Relaxed structures: In0.5Al0.375Ga0.125As/In0.25Ga0.75As0.25Sb0.75 on InP(001)

Each layer is strained to the substrate's lattice, and an alloy is one quasirandom cell.

A superlattice of the two layers (Al7As32Ga20In21Sb16), relaxed in r2SCAN:
96
Lattice="8.3226 0 0 0 8.3226 0 0 0 36.4716" pbc="T T T"
Ga 4.221 4.194 0.588
In 4.172 8.288 0.577
In 8.264 4.195 0.838
In 8.318 8.263 0.776
As 2.245 4.163 2.075
As 2.139 0.003 2.22
As 6.065 4.272 2.231
As 6.187 8.206 2.283
In 2.158 2.13 3.719
In 6.176 2.096 3.71
In 2.157 6.197 3.718
Al 6.175 6.219 3.717
As 8.221 6.133 5.088
As 0.001 2.188 5.201
As 4.279 6.241 5.273
As 4.168 2.077 5.384
Ga 8.282 4.196 6.606
In 8.286 8.289 6.613
Al 4.191 4.19 6.653
Al 4.191 8.29 6.659
As 2.071 4.271 7.937
As 6.243 4.164 8.048
As 2.178 8.215 8.036
As 6.135 0.002 8.15
In 2.115 2.109 9.447
Al 2.107 6.216 9.439
Al 6.216 6.215 9.445
Al 6.215 2.112 9.453
As 0 6.258 10.719
As 8.217 2.063 10.835
As 4.164 6.144 10.842
As 4.275 2.18 10.957
In 8.302 4.198 12.318
Ga 4.189 4.199 12.358
In 4.211 8.288 12.393
In 8.267 8.282 12.38
As 2.166 4.17 13.752
As 6.162 4.282 13.828
As 2.07 0.006 13.88
As 6.248 8.226 14.051
In 2.082 2.127 15.385
In 6.239 2.179 15.394
In 2.083 6.211 15.388
Al 6.234 6.164 15.389
As 4.267 6.139 16.84
As 8.212 6.123 16.859
As 0.004 2.206 16.978
As 4.154 2.196 16.956
Ga 4.113 4.207 18.349
In 4.267 8.296 18.323
Ga 0.051 4.207 18.411
In 8.188 8.293 18.367
As 2.118 4.285 19.801
Sb 6.207 4.153 19.924
Sb 2.094 8.217 19.959
As 6.195 0.011 20.071
In 2.174 2.215 21.414
Ga 6.146 6.298 21.432
Ga 6.155 2.022 21.48
Ga 2.18 6.121 21.461
As 4.187 6.216 22.919
Sb 8.304 6.214 22.918
As 4.243 2.079 23.013
Sb 8.254 2.079 23.023
Ga 4.216 4.174 24.353
Ga 4.194 8.285 24.357
Ga 8.276 4.182 24.522
Ga 8.307 8.273 24.515
Sb 2.118 4.225 25.937
Sb 6.207 4.168 26.05
Sb 2.124 8.233 25.961
Sb 6.216 8.313 26.085
In 2.081 2.069 27.644
Ga 2.091 6.227 27.609
Ga 6.233 6.204 27.638
Ga 6.236 2.121 27.652
Sb 0 6.192 29.202
Sb 4.16 6.173 29.184
Sb 8.237 2.145 29.337
Sb 4.244 2.166 29.307
Ga 0.067 4.214 30.928
Ga 4.101 4.212 30.89
In 4.28 8.29 30.919
In 8.172 8.284 31.027
As 2.115 4.246 32.341
Sb 6.213 4.193 32.441
Sb 2.119 8.247 32.574
As 6.162 8.315 32.707
Ga 6.131 2.073 34.028
In 2.185 2.243 34.047
Ga 2.202 6.087 33.993
Ga 6.135 6.266 34.052
Sb 0.022 6.193 35.441
As 4.157 6.123 35.511
Sb 8.215 2.098 35.566
As 4.27 2.194 35.624
